Relaxed structures from a DFT study of P on Si's site next to a vacancy of C in SiC (F-43m)

They can include metastable forms and reference structures, such as a clean host or a free molecule. Learned potentials proposed many of the starting structures, and made any amorphous part.

A periodic cell (C127PSi127, charge +2, net moment 1 μB), relaxed in r2SCAN:
255
Lattice="-8.7134 8.7134 8.7134 8.7134 -8.7134 8.7134 8.7134 8.7134 -8.7134" pbc="T T T"
C 7.626 5.459 -5.458
C 5.459 7.627 -5.458
Si 4.36 4.36 -4.36
Si 6.539 6.539 -4.359
C 3.266 3.266 -3.265
C 7.625 3.273 -3.271
C 11.983 3.268 -3.267
C 5.449 5.449 -3.27
C 9.802 5.454 -3.275
C 3.272 7.625 -3.271
C 7.628 7.628 -3.271
C 5.454 9.802 -3.275
C 3.268 11.983 -3.267
Si 4.361 2.191 -2.181
Si 8.715 2.181 -2.18
Si 2.191 4.361 -2.181
Si 6.54 4.361 -2.182
Si 10.895 4.358 -2.179
Si 4.361 6.54 -2.182
Si 8.716 6.538 -2.176
Si 2.181 8.715 -2.18
Si 6.538 8.716 -2.176
Si 4.357 10.895 -2.179
C 3.246 1.08 -1.064
C 7.625 1.091 -1.089
C 11.98 1.09 -1.089
C 1.08 3.246 -1.064
C 5.445 3.269 -1.087
C 9.803 3.271 -1.092
C 3.268 5.445 -1.087
C 7.626 5.448 -1.091
C 1.091 7.625 -1.089
C 5.448 7.626 -1.091
C 3.271 9.803 -1.092
C 1.09 11.981 -1.089
Si 4.371 0.004 0.004
Si 8.715 0.001 0.001
Si 2.248 2.248 -0.017
Si 6.543 2.181 0
Si 10.89 2.18 -0.001
Si 15.242 2.167 0.007
Si 0.004 4.371 0.004
Si 4.374 4.374 -0.007
Si 8.716 4.359 -0.001
Si 13.073 4.352 0.002
Si 2.181 6.543 0
Si 6.54 6.54 -0.002
Si 0.001 8.715 0.001
Si 4.358 8.716 -0.001
Si 2.18 10.89 -0.001
Si 4.352 13.073 0.002
Si 2.167 15.242 0.007
C 3.246 -1.064 1.08
C 7.625 -1.089 1.091
C 11.98 -1.089 1.09
C 5.448 1.092 1.092
C 9.803 1.09 1.09
C 14.159 1.087 1.087
C -1.064 3.246 1.08
C 3.28 3.28 1.111
C 7.626 3.269 1.088
C 11.983 3.267 1.089
C 1.092 5.448 1.092
C 5.449 5.449 1.091
C 9.804 5.446 1.089
C -1.089 7.625 1.091
C 3.268 7.626 1.088
C 7.625 7.626 1.089
C 1.09 9.804 1.089
C 5.446 9.804 1.089
C -1.089 11.981 1.09
C 3.267 11.983 1.089
C 1.087 14.159 1.087
Si 4.361 -2.181 2.19
Si 8.715 -2.18 2.181
Si 2.248 -0.016 2.247
Si 6.543 0 2.181
Si 10.89 0 2.18
Si 15.241 0.007 2.167
Si -0.017 2.248 2.249
Si 4.383 2.187 2.187
Si 8.716 2.178 2.178
Si 13.063 2.18 2.18
Si -2.181 4.361 2.191
Si 2.187 4.383 2.187
Si 6.541 4.358 2.177
Si 10.891 4.358 2.178
Si 0 6.543 2.181
Si 4.358 6.541 2.177
Si 8.715 6.535 2.175
Si -2.18 8.715 2.181
Si 2.178 8.716 2.178
Si 6.535 8.715 2.175
Si -0.001 10.89 2.18
Si 4.357 10.891 2.178
Si 2.18 13.064 2.179
Si 0.007 15.242 2.167
C 1.08 -1.064 3.246
C -1.064 1.08 3.247
C 3.266 -3.264 3.266
C 7.625 -3.271 3.272
C 11.983 -3.267 3.268
C 5.445 -1.087 3.268
C 9.803 -1.092 3.271
C 3.28 1.111 3.281
C 7.626 1.089 3.268
C 11.983 1.089 3.267
C -3.264 3.266 3.266
C 1.111 3.281 3.28
C 5.452 3.272 3.272
C 9.804 3.267 3.267
C -1.087 5.445 3.268
C 7.626 5.445 3.265
C 3.272 5.452 3.272
C -3.271 7.625 3.272
C 1.089 7.626 3.268
C 5.445 7.626 3.265
C -1.092 9.803 3.271
C 3.267 9.804 3.267
C -3.267 11.983 3.268
C 1.089 11.983 3.267
Si 6.528 6.529 4.345
Si 8.71 8.71 4.346
Si 4.36 -4.359 4.36
Si 2.191 -2.181 4.361
Si 6.54 -2.182 4.361
Si 10.895 -2.179 4.357
Si 0.004 0.004 4.371
Si 4.374 -0.007 4.374
Si 8.716 -0.001 4.358
Si 13.073 0.002 4.352
Si -2.181 2.191 4.361
Si 2.187 2.187 4.383
Si 6.541 2.177 4.358
Si 10.891 2.179 4.357
Si -4.36 4.36 4.36
Si -0.007 4.374 4.374
Si 4.359 4.359 4.359
Si 8.712 4.352 4.352
Si -2.182 6.54 4.361
Si 2.177 6.542 4.358
Si 10.889 6.535 4.355
Si -0.001 8.716 4.358
Si 4.352 8.712 4.352
Si -2.179 10.895 4.357
Si 2.178 10.891 4.357
Si 6.535 10.889 4.355
Si 0.002 13.073 4.352
C 5.449 -3.27 5.449
C 3.269 -1.087 5.445
C 7.626 -1.091 5.448
C 1.092 1.092 5.448
C 5.45 1.091 5.45
C 9.804 1.089 5.446
C -1.087 3.269 5.445
C 7.626 3.265 5.445
C -3.27 5.449 5.449
C 1.091 5.45 5.449
C 5.445 5.445 5.445
C 9.802 5.445 5.444
C -1.091 7.626 5.448
C 3.265 7.626 5.445
C 7.619 7.619 5.436
C 1.089 9.804 5.446
C 5.445 9.802 5.444
C 7.626 -5.457 5.459
C 9.802 -3.275 5.454
C 3.272 3.272 5.452
C -5.457 7.627 5.458
C -3.275 9.802 5.454
Si 6.539 -4.359 6.538
Si 4.361 -2.182 6.54
Si 8.716 -2.176 6.538
Si 2.181 0 6.543
Si 6.54 -0.002 6.54
Si 0 2.181 6.543
Si 4.358 2.177 6.541
Si 8.715 2.176 6.535
Si 6.528 4.345 6.528
Si -2.182 4.361 6.54
Si 2.177 4.358 6.541
Si 10.889 4.355 6.535
Si -4.359 6.539 6.539
Si -0.002 6.54 6.54
Si 4.345 6.529 6.528
Si 8.684 6.51 6.509
Si -2.176 8.716 6.538
Si 2.175 8.715 6.535
Si 6.509 8.684 6.509
Si 4.355 10.889 6.535
C 5.459 -5.457 7.626
C 3.272 -3.271 7.625
C 7.628 -3.271 7.628
C 1.091 -1.089 7.625
C 5.448 -1.091 7.626
C -1.089 1.091 7.625
C 3.268 1.089 7.626
C 7.625 1.089 7.625
C -3.271 3.273 7.625
C 1.089 3.269 7.626
C 5.445 3.265 7.626
C -1.091 5.448 7.626
C 3.265 5.445 7.626
C 7.619 5.437 7.618
C -5.457 5.459 7.626
C -3.27 7.628 7.628
C 1.089 7.626 7.625
C 5.436 7.619 7.618
C 9.757 7.627 7.626
C 7.626 9.757 7.626
Si 2.181 -2.18 8.715
Si 6.538 -2.176 8.716
Si 0.001 0.001 8.715
Si 4.359 -0.001 8.716
Si -2.18 2.181 8.715
Si 2.178 2.178 8.715
Si 6.535 2.176 8.715
Si 8.71 4.347 8.71
Si -0.001 4.359 8.716
Si 4.352 4.352 8.712
Si -2.176 6.538 8.716
Si 2.175 6.535 8.715
Si 6.509 6.51 8.684
Si 4.346 8.71 8.71
P 8.655 8.655 8.654
C 5.454 -3.275 9.802
C 3.271 -1.092 9.803
C 1.09 1.09 9.803
C 5.446 1.089 9.804
C -1.092 3.271 9.803
C 3.267 3.267 9.804
C 1.089 5.446 9.804
C 5.445 5.445 9.802
C -3.275 5.454 9.802
C 7.627 7.627 9.757
Si 4.358 -2.179 10.895
Si 2.18 0 10.89
Si -0.001 2.18 10.89
Si 4.358 2.179 10.891
Si -2.179 4.358 10.895
Si 2.179 4.358 10.891
Si 6.535 4.355 10.888
Si 4.355 6.535 10.888
C 3.268 -3.267 11.983
C 1.09 -1.089 11.98
C -1.089 1.09 11.98
C 3.267 1.089 11.982
C -3.267 3.268 11.983
C 1.089 3.267 11.982
Si 4.352 0.002 13.073
Si 2.18 2.18 13.063
Si 0.002 4.352 13.073
C 1.087 1.087 14.158
Si 2.167 0.007 15.241
Si 0.007 2.167 15.241

A periodic cell (C127PSi127, charge +2, net moment 1 μB), relaxed in HSE06:
255
Lattice="-8.6976 8.6976 8.6976 8.6976 -8.6976 8.6976 8.6976 8.6976 -8.6976" pbc="T T T"
Si 8.691 8.691 -8.685
C 7.613 7.609 -7.608
Si 6.536 8.691 -6.529
C 7.61 5.435 -5.435
C 5.448 7.623 -5.438
C 9.79 7.6 -5.43
Si 4.351 8.7 -4.351
Si 4.348 4.351 -4.347
Si 6.526 6.52 -4.348
Si 10.879 6.511 -4.342
C 3.253 3.261 -3.253
C 7.609 3.261 -3.261
C 11.956 3.263 -3.265
C 5.435 5.437 -3.261
C 9.783 5.434 -3.261
C 3.264 7.612 -3.264
C 7.611 7.609 -3.26
C 5.448 9.786 -3.274
C 3.27 11.958 -3.27
Si 4.346 2.175 -2.169
Si 6.524 4.348 -2.175
Si 10.866 4.347 -2.176
Si 2.175 4.359 -2.176
Si 4.351 6.525 -2.177
Si 8.699 6.518 -2.169
Si 2.177 8.701 -2.178
Si 6.526 8.697 -2.172
Si 4.354 10.873 -2.177
Si 2.176 13.048 -2.175
C 3.248 1.089 -1.075
C 11.961 1.089 -1.087
C 5.435 3.261 -1.086
C 9.783 3.261 -1.088
C 3.258 5.433 -1.084
C 7.609 5.435 -1.086
C 11.952 5.44 -1.091
C 5.435 7.61 -1.089
C 9.783 7.61 -1.085
C 3.265 9.784 -1.092
C 1.09 11.959 -1.09
Si 15.152 2.16 -0.069
Si 4.351 -0.001 0.003
Si 2.181 2.181 0.013
Si 6.525 2.173 -0.001
Si 10.864 2.174 -0.002
Si 4.355 4.349 0
Si 8.696 4.348 0.001
Si 13.02 4.357 -0.008
Si 2.175 6.525 -0.01
Si 6.524 6.523 0
Si 10.866 6.525 0.002
Si 0 8.705 -0.002
Si 4.348 8.696 -0.002
Si 8.696 8.697 0.003
Si 2.176 10.873 -0.002
Si 6.522 10.871 0.002
Si 0.001 13.044 -0.001
Si 2.175 15.218 0.003
C 3.263 -1.089 1.088
C 11.967 -1.079 1.088
C 1.082 1.092 1.136
C 5.437 1.087 1.087
C 9.784 1.086 1.086
C 14.158 1.114 1.097
C 3.262 3.259 1.09
C 7.61 3.262 1.087
C 11.957 3.264 1.085
C 1.06 5.412 1.097
C 5.435 5.435 1.088
C 9.783 5.436 1.088
C 3.253 7.602 1.088
C 7.609 7.61 1.088
C 1.088 9.785 1.086
C 5.433 9.781 1.087
C -1.087 11.96 1.087
C 3.262 11.958 1.086
C 1.088 14.133 1.087
Si 8.699 -2.173 2.172
Si 13.052 -2.172 2.173
Si 2.2 -0.026 2.204
Si 6.526 -0.001 2.173
Si 10.87 0.002 2.173
P 0.06 2.114 2.235
Si 4.36 2.171 2.178
Si 8.696 2.175 2.174
Si 13.032 2.178 2.171
Si 2.181 4.336 2.168
Si 6.525 4.35 2.176
Si 10.864 4.351 2.175
Si -0.004 6.537 2.171
Si 4.346 6.518 2.173
Si 8.695 6.524 2.176
Si -2.176 8.705 2.175
Si 2.172 8.699 2.173
Si 6.521 8.695 2.173
Si -0.001 10.873 2.174
Si 4.347 10.871 2.172
Si -2.176 13.044 2.176
Si 2.175 13.043 2.173
Si 0.003 15.21 2.178
C -1.077 5.412 3.235
C 7.611 -3.261 3.26
C 11.963 -3.257 3.262
C 5.438 -1.088 3.26
C 9.786 -1.086 3.261
C -1.039 1.092 3.257
C 3.271 1.081 3.267
C 7.611 1.088 3.261
C 11.963 1.09 3.259
C 1.082 3.213 3.257
C 5.437 3.262 3.262
C 9.784 3.263 3.262
C 3.248 5.424 3.26
C 7.61 5.439 3.265
C 1.084 7.607 3.259
C 5.431 7.607 3.262
C -1.089 9.785 3.262
C 3.26 9.783 3.261
C 7.609 9.784 3.261
C -3.265 11.959 3.265
C 1.086 11.959 3.261
C 5.435 11.958 3.26
C 3.262 14.131 3.26
Si 6.525 -2.173 4.343
Si 10.875 -2.171 4.345
Si 8.7 0.004 4.345
Si 6.526 2.175 4.349
Si 10.87 2.176 4.347
Si 4.351 4.346 4.35
Si 2.171 6.521 4.346
Si -0.002 8.699 4.347
Si 4.345 8.694 4.345
Si 2.17 10.87 4.345
Si 6.521 10.871 4.341
Si -0.001 13.043 4.349
Si 4.347 13.045 4.343
Si 0.029 -0.026 4.375
Si 4.36 -0.007 4.356
Si 2.2 2.145 4.375
Si -2.162 2.181 4.355
Si -0.007 4.336 4.355
Si -4.351 4.359 4.35
Si 8.696 4.351 4.351
Si -2.185 6.525 4.35
Si 6.521 6.524 4.351
Si -4.353 8.701 4.352
Si -2.177 10.873 4.351
C 7.608 -5.434 5.434
C 5.431 -3.257 5.429
C 9.782 -3.262 5.438
C 3.262 -1.088 5.437
C 7.608 -1.084 5.433
C 1.093 1.081 5.446
C 5.438 1.089 5.437
C 9.786 1.088 5.435
C -1.085 3.259 5.437
C 3.263 3.261 5.438
C 7.611 3.263 5.437
C -3.259 5.433 5.433
C 1.085 5.424 5.423
C 5.434 5.437 5.436
C 9.785 5.44 5.44
C -5.438 7.612 5.439
C -1.086 7.602 5.428
C 3.259 7.607 5.434
C 7.611 7.619 5.444
C -3.266 9.784 5.44
C 1.086 9.783 5.435
C 5.436 9.787 5.438
Si 6.515 -4.341 6.497
Si 4.347 -2.173 6.521
Si 8.704 -2.158 6.507
Si 2.181 -0.007 6.535
Si 6.525 0.006 6.522
Si 0.003 2.171 6.534
Si 4.354 2.173 6.528
Si 8.699 2.176 6.522
Si -2.175 4.349 6.53
Si 2.175 4.346 6.526
Si 6.523 4.348 6.523
Si -4.351 6.525 6.526
Si -0.001 6.518 6.521
Si 4.346 6.521 6.521
Si 8.696 6.526 6.529
Si -6.526 8.7 6.525
Si -2.177 8.696 6.522
Si 2.171 8.694 6.52
Si 6.513 8.696 6.521
Si -0.002 10.871 6.522
Si 4.333 10.865 6.507
C 7.62 -7.584 7.635
C 5.424 -5.414 7.598
C 9.758 -5.446 7.635
C 7.588 -3.25 7.598
C 5.431 -1.081 7.606
C 9.782 -1.089 7.611
C -1.088 1.087 7.611
C 3.262 1.089 7.613
C 7.611 1.089 7.61
C -3.261 3.261 7.609
C 1.088 3.262 7.611
C 5.437 3.263 7.611
C -5.436 5.437 7.61
C -1.087 5.435 7.609
C 3.261 5.437 7.609
C 7.611 5.437 7.611
C -7.612 7.623 7.623
C -3.263 7.61 7.61
C 1.088 7.607 7.606
C 5.439 7.614 7.613
C -1.088 9.781 7.608
Si 8.711 -4.281 8.629
Si 6.515 -2.149 8.689
Si 4.347 0.006 8.7
Si 2.175 2.175 8.701
Si 6.524 2.176 8.698
Si -4.349 4.348 8.698
Si 0.001 4.35 8.7
Si 4.348 4.348 8.698
Si -2.174 6.523 8.698
Si 2.176 6.524 8.696
Si 6.523 6.516 8.697
Si -0.001 8.695 8.695
Si 4.347 8.696 8.687
C 5.424 -3.25 9.763
C 3.258 -1.084 9.783
C 7.608 -1.086 9.782
C 1.086 1.088 9.785
C 5.435 1.089 9.786
C -1.087 3.262 9.785
C 3.262 3.263 9.786
C -3.261 5.435 9.783
C 1.09 5.439 9.785
C 5.437 5.437 9.786
C -1.087 7.61 9.784
Si 6.454 -4.28 10.887
Si 4.333 -2.158 10.879
Si 2.17 0.004 10.874
Si -0.001 2.175 10.871
Si 4.347 2.176 10.873
Si -2.174 4.348 10.87
Si 2.177 4.351 10.871
Si -4.344 6.518 10.874
C 5.46 -5.446 11.932
C 3.263 -3.262 11.957
C 1.086 -1.086 11.961
C 5.436 -1.089 11.957
C 3.26 1.088 11.961
C 1.088 3.263 11.959
Si 2.171 -2.171 13.05
Si -0.002 0.002 13.045
Si 2.172 2.176 13.045
Si 0 4.351 13.039
C 1.084 1.09 14.137
Si -0.004 2.178 15.207

A periodic cell (C127PSi127, charge +1), relaxed in HSE06:
255
Lattice="-8.6976 8.6976 8.6976 8.6976 -8.6976 8.6976 8.6976 8.6976 -8.6976" pbc="T T T"
Si 8.682 6.521 -6.51
Si 6.522 8.699 -6.523
C 7.601 5.434 -5.429
C 9.784 7.605 -5.441
Si 13.045 4.347 -4.346
Si 8.693 4.35 -4.342
Si 6.516 6.525 -4.345
Si 10.869 6.522 -4.346
Si 4.346 8.699 -4.346
Si 8.695 8.699 -4.35
C 7.611 3.266 -3.26
C 11.96 3.261 -3.261
C 5.432 5.436 -3.26
C 9.783 5.437 -3.261
C 7.608 7.613 -3.262
C 5.43 9.79 -3.258
C 3.269 12.001 -3.214
Si 8.705 2.183 -2.176
Si 13.048 2.172 -2.173
Si 6.522 4.351 -2.174
Si 10.873 4.35 -2.174
Si 4.347 6.522 -2.175
Si 8.695 6.525 -2.173
Si 6.518 8.699 -2.174
Si 4.341 10.867 -2.169
Si 2.14 13.013 -2.095
C 7.621 1.098 -1.091
C 11.959 1.087 -1.086
C 5.436 3.262 -1.087
C 9.789 3.266 -1.086
C 3.261 5.434 -1.089
C 7.61 5.437 -1.086
C 5.435 7.61 -1.086
C 3.256 9.783 -1.084
C 7.594 9.799 -1.089
C 1.058 11.93 -1.059
C 5.386 12.001 -1.098
C 1.128 16.259 -1.098
Si 13.045 0.002 0.002
Si 2.177 2.173 -0.005
Si 6.525 2.174 -0.005
Si 10.872 2.176 0
Si 4.35 4.348 0
Si 8.698 4.35 0
Si 2.175 6.52 -0.003
Si 6.525 6.522 0.002
Si 4.347 8.693 0
Si 2.156 10.843 0.015
Si 6.505 10.887 0.004
Si 4.267 13.013 0.031
Si 2.14 15.14 0.031
Si 0.014 17.378 0.004
C 11.957 -1.082 1.091
C 1.092 1.078 1.08
C 5.433 1.072 1.072
C 9.783 1.089 1.089
C 14.133 1.09 1.091
C -1.086 3.258 1.086
C 3.262 3.258 1.084
C 7.611 3.261 1.089
C 11.96 3.263 1.089
C 1.091 5.433 1.081
C 5.44 5.434 1.091
C 9.786 5.437 1.089
C 3.263 7.607 1.086
C 7.612 7.611 1.091
C 1.077 9.77 1.095
C 5.43 9.788 1.086
C 3.231 11.93 1.114
C 1.058 14.104 1.114
C -1.085 16.303 1.086
Si 13.043 -2.173 2.175
Si 2.168 -0.017 2.158
Si 6.519 -0.004 2.169
Si 10.869 0.006 2.179
Si 0 2.171 2.172
Si 4.348 2.167 2.165
Si 8.698 2.175 2.176
Si 13.046 2.182 2.18
Si 2.175 4.347 2.171
Si 6.529 4.346 2.179
Si -2.172 4.352 2.173
Si 10.875 4.352 2.174
Si 0.007 6.522 2.165
Si 4.35 6.52 2.175
Si 8.705 6.523 2.18
Si 2.175 8.689 2.177
Si 6.524 8.696 2.175
Si -0.006 10.867 2.178
Si 4.346 10.857 2.188
Si 2.156 13.029 2.202
C 3.261 1.071 3.245
C -1.077 5.438 3.249
C 11.956 -3.261 3.26
C 5.43 -1.093 3.255
C 9.778 -1.087 3.257
C 14.131 -1.085 3.262
C -1.09 1.089 3.262
C 7.608 1.085 3.258
C 11.958 1.102 3.276
C -3.265 3.274 3.275
C 1.086 3.258 3.258
C 5.436 3.256 3.257
C 9.79 3.267 3.269
C 3.262 5.433 3.26
C 7.625 5.436 3.276
C 1.091 7.607 3.259
C 5.438 7.609 3.262
C -1.087 9.785 3.259
C 3.259 9.776 3.268
C 1.077 11.949 3.275
C 5.43 11.959 3.256
C 3.256 14.128 3.262
Si 13.043 -4.347 4.347
Si 6.518 -2.177 4.346
Si 10.867 -2.175 4.345
Si 4.346 -0.004 4.346
Si 8.695 -0.001 4.346
Si 2.171 2.168 4.341
Si 6.521 2.172 4.346
Si 4.347 4.345 4.345
Si -0.001 4.352 4.344
Si 2.176 6.52 4.347
Si -2.146 6.551 4.318
Si 0.012 8.704 4.341
Si -2.169 10.884 4.341
Si 6.524 10.87 4.348
Si -2.179 2.178 4.351
Si 10.866 2.189 4.364
Si 8.712 4.343 4.364
Si -4.347 4.374 4.357
Si 6.524 6.521 4.351
Si 4.35 8.691 4.353
Si 2.175 10.868 4.355
C 5.435 -3.264 5.435
C 9.779 -3.263 5.429
C 3.258 -1.087 5.435
C 7.607 -1.089 5.432
C 11.956 -1.088 5.434
C 1.081 1.09 5.434
C 5.434 1.085 5.432
C 9.784 1.09 5.439
C -1.103 3.274 5.437
C 3.259 3.256 5.429
C 7.613 3.261 5.439
C 1.087 5.434 5.434
C 5.435 5.433 5.434
C -3.238 5.498 5.41
C -5.374 7.634 5.41
C -1.071 7.621 5.423
C 3.261 7.607 5.437
C 7.615 7.605 5.439
C -3.251 9.802 5.423
C 1.091 9.786 5.438
C 5.438 9.782 5.436
C 9.826 5.444 5.483
Si 6.525 -4.353 6.522
Si 10.87 -4.349 6.519
Si 4.347 -2.176 6.522
Si 8.695 -2.177 6.52
Si 2.17 0.002 6.522
Si 6.516 -0.006 6.52
Si 10.869 -0.005 6.522
Si -0.008 2.182 6.521
Si 4.345 2.172 6.52
Si 8.681 2.159 6.524
Si 2.173 4.347 6.519
Si 6.518 4.346 6.523
Si -2.185 4.374 6.519
Si 0.004 6.528 6.516
Si 4.347 6.522 6.523
Si 8.692 6.516 6.528
P -4.31 6.563 6.483
Si -6.499 8.688 6.519
Si -2.145 8.727 6.493
Si 2.176 8.697 6.524
Si 6.524 8.693 6.524
Si -4.344 10.877 6.516
C -3.238 7.635 7.546
C 5.44 -5.442 7.61
C 9.786 -5.44 7.608
C 3.261 -3.261 7.61
C 7.61 -3.265 7.608
C 1.081 -1.082 7.61
C 5.432 -1.09 7.609
C 9.783 -1.09 7.607
C 3.258 1.087 7.608
C 7.601 1.078 7.61
C 1.083 3.263 7.608
C 5.432 3.261 7.607
C -1.092 5.441 7.604
C 3.259 5.436 7.608
C 7.608 5.431 7.614
C 1.087 7.611 7.61
C 5.435 7.61 7.611
C -5.432 9.781 7.604
C 7.625 9.769 7.609
Si 6.529 -6.53 8.698
Si 4.35 -4.351 8.696
Si 8.698 -4.351 8.695
Si 2.172 -2.172 8.696
Si 6.522 -2.177 8.694
Si -0.007 0.006 8.698
Si 4.345 -0.001 8.694
Si 8.693 -0.009 8.694
Si 2.172 2.176 8.695
Si 6.514 2.17 8.694
Si 8.668 4.331 8.713
Si -0.002 4.352 8.692
Si 4.345 4.35 8.694
Si -2.185 6.526 8.671
Si 2.173 6.525 8.698
Si 6.518 6.522 8.698
Si -4.347 8.688 8.671
Si -0.001 8.7 8.693
C -3.311 5.445 9.741
C -5.428 7.561 9.741
C 5.436 -3.263 9.783
C 3.259 -1.087 9.783
C 7.611 -1.091 9.779
C 1.083 1.089 9.784
C 5.432 1.088 9.779
C -1.097 3.267 9.777
C 3.258 3.266 9.779
C 7.595 3.252 9.793
C 1.083 5.437 9.781
C 5.432 5.437 9.784
C -1.103 7.608 9.77
Si 4.353 -2.169 10.865
Si 2.177 0.003 10.87
Si 6.529 0.006 10.858
Si -0.004 2.175 10.87
Si 4.348 2.182 10.862
Si -2.192 4.343 10.855
Si 2.172 4.35 10.869
Si 6.514 4.35 10.875
Si -4.356 6.516 10.875
Si -0.008 6.523 10.863
C 5.446 -1.076 11.941
C 3.263 1.098 11.946
C -1.104 5.436 11.943
C 3.266 -3.257 11.961
C 1.099 -1.09 11.972
C -1.086 1.085 11.959
C 1.083 3.261 11.956
C 5.432 3.266 11.956
Si 0.003 -0.004 13.048
Si 4.377 0.029 13.015
Si 2.177 2.174 13.042
Si -0.007 4.346 13.038
Si 2.199 -2.172 13.055
C 1.099 1.072 14.134
C -1.085 3.256 14.131
C 3.259 3.262 14.131
Si 0.007 2.167 15.219
